Relaxed surfaces of Tl3ICl2 (P4/mmm)

Miller indices refer to the conventional cell with roughly a = 3.9 Å, c = 11.7 Å. A slab's termination, or an adsorbate's site, needn't be the most stable one. Unless it was free, the lattice is the bulk crystal's, which may come from another functional.

A (001) slab (4 Cl, 2 I and 6 Tl atoms), relaxed in r2SCAN+rVV10 with the first 2 atoms held:
12
Lattice="5.572 0 0 0 5.572 0 0 0 26.1116" pbc="T T F"
I 2.786 0 13.056
I 0 2.786 13.056
Tl 0 0 7.647
Cl 2.786 0 8.943
Cl 0 2.786 8.943
Tl 2.786 2.786 10.413
Tl 0 0 11.162
Tl 2.786 2.786 14.95
Tl 0 0 15.698
Cl 2.786 0 17.169
Cl 0 2.786 17.169
Tl 2.786 2.786 18.465

A (112) slab (10 Cl, 5 I and 15 Tl atoms), relaxed in r2SCAN+rVV10 with the first 10 atoms held:
30
Lattice="5.572 0 0 0 12.9695 0 0 0 26.1891" pbc="T T F"
Tl 2.786 7.391 11.286
Cl 2.786 1.234 11.442
Tl 0 2.894 12.232
I 0 9.379 12.232
Cl 2.786 4.554 13.021
Tl 2.786 11.367 13.177
Tl 0 6.194 13.801
Cl 0 0.037 13.958
Tl 2.786 1.697 14.747
I 2.786 8.182 14.747
I 0 11.979 6.929
Tl 0 5.402 7.757
Tl 2.786 0.586 7.977
Cl 2.786 6.708 8.193
Tl 0 9.054 8.52
Cl 0 2.541 8.992
I 2.786 10.636 9.628
Tl 2.786 3.917 9.946
Tl 0 12.627 10.575
Cl 0 5.753 10.667
Cl 0 3.427 15.483
Tl 0 10.028 15.654
Tl 2.786 5.121 16.252
Cl 2.786 11.837 16.332
Tl 0 0.304 17.194
I 0 6.802 17.662
Cl 2.786 2.409 17.868
Tl 2.786 9.429 18.264
Tl 0 3.585 18.498
Cl 0 10.741 18.686

A (110) slab (10 Cl, 5 I and 15 Tl atoms), relaxed in r2SCAN+rVV10 with the first 6 atoms held:
30
Lattice="5.572 0 0 0 11.7116 0 0 0 25.544" pbc="T T F"
I 2.786 0 12.772
Tl 0 2.202 12.772
Cl 2.786 4.018 12.772
Tl 0 5.856 12.772
Cl 2.786 7.694 12.772
Tl 0 9.51 12.772
I 2.786 0 6.746
Tl 0 2.157 7.171
Tl 0 9.555 7.171
Cl 2.786 4.01 7.456
Tl 0 5.856 7.515
Cl 2.786 7.701 7.456
I 0 0 9.795
Tl 2.786 2.184 9.913
Tl 2.786 9.528 9.913
Cl 0 3.985 10.014
Cl 0 7.727 10.014
Tl 2.786 5.856 10.063
Cl 0 3.985 15.53
Tl 2.786 5.856 15.481
Cl 0 7.727 15.53
Tl 2.786 2.184 15.63
Tl 2.786 9.528 15.63
I 0 0 15.749
Tl 0 5.856 18.029
Cl 2.786 4.01 18.087
Cl 2.786 7.701 18.087
Tl 0 2.157 18.373
Tl 0 9.555 18.373
I 2.786 0 18.798

A (103) slab (10 Cl, 5 I and 15 Tl atoms), relaxed in r2SCAN+rVV10 with the first 6 atoms held:
30
Lattice="3.94 0 0 0 16.6395 0 0 0 25.8474" pbc="T T F"
Tl 0 1.096 12.746
Cl 1.97 15.058 12.843
I 1.97 4.045 12.924
Tl 0 12.365 12.924
Cl 1.97 9.671 13.004
Tl 0 6.994 13.101
I 1.97 9.805 7.218
Tl 0 6.513 7.258
Cl 1.97 4.046 7.444
Tl 0 1.051 7.578
Tl 0 12.618 7.576
Cl 1.97 15.272 7.565
Tl 0 3.868 9.955
Cl 1.97 1.189 10.091
I 1.97 6.885 10.073
Tl 0 9.785 10.102
Cl 1.97 12.484 10.188
Tl 0 15.079 10.263
Tl 0 9.65 15.584
Cl 1.97 12.246 15.659
Tl 0 14.945 15.746
I 1.97 1.205 15.774
Cl 1.97 6.901 15.756
Tl 0 4.221 15.893
Tl 0 7.039 18.269
Cl 1.97 9.457 18.283
Tl 0 12.112 18.271
Cl 1.97 4.043 18.403
Tl 0 1.577 18.59
I 1.97 14.924 18.629

A (110) slab (14 Cl, 7 I and 21 Tl atoms), relaxed in r2SCAN+rVV10 with the first 18 atoms held:
42
Lattice="5.572 0 0 0 11.7116 0 0 0 31.1159" pbc="T T F"
I 2.786 0 12.772
Tl 0 2.202 12.772
Cl 2.786 4.018 12.772
Tl 0 5.856 12.772
Cl 2.786 7.694 12.772
Tl 0 9.51 12.772
I 0 0 15.558
Tl 2.786 2.202 15.558
Cl 0 4.018 15.558
Tl 2.786 5.856 15.558
Cl 0 7.694 15.558
Tl 2.786 9.51 15.558
I 2.786 0 18.344
Tl 0 2.202 18.344
Cl 2.786 4.018 18.344
Tl 0 5.856 18.344
Cl 2.786 7.694 18.344
Tl 0 9.51 18.344
I 2.786 0 6.747
Tl 0 2.155 7.162
Tl 0 9.556 7.162
Cl 2.786 4.008 7.46
Tl 0 5.856 7.505
Cl 2.786 7.704 7.46
I 0 0 9.793
Tl 2.786 2.183 9.908
Tl 2.786 9.529 9.908
Cl 0 3.989 10.004
Cl 0 7.723 10.004
Tl 2.786 5.856 10.056
Cl 0 3.989 21.112
Tl 2.786 5.856 21.06
Cl 0 7.723 21.112
Tl 2.786 2.183 21.208
Tl 2.786 9.529 21.208
I 0 0 21.323
Tl 0 5.856 23.611
Cl 2.786 4.008 23.656
Cl 2.786 7.704 23.656
Tl 0 2.155 23.954
Tl 0 9.556 23.954
I 2.786 0 24.369
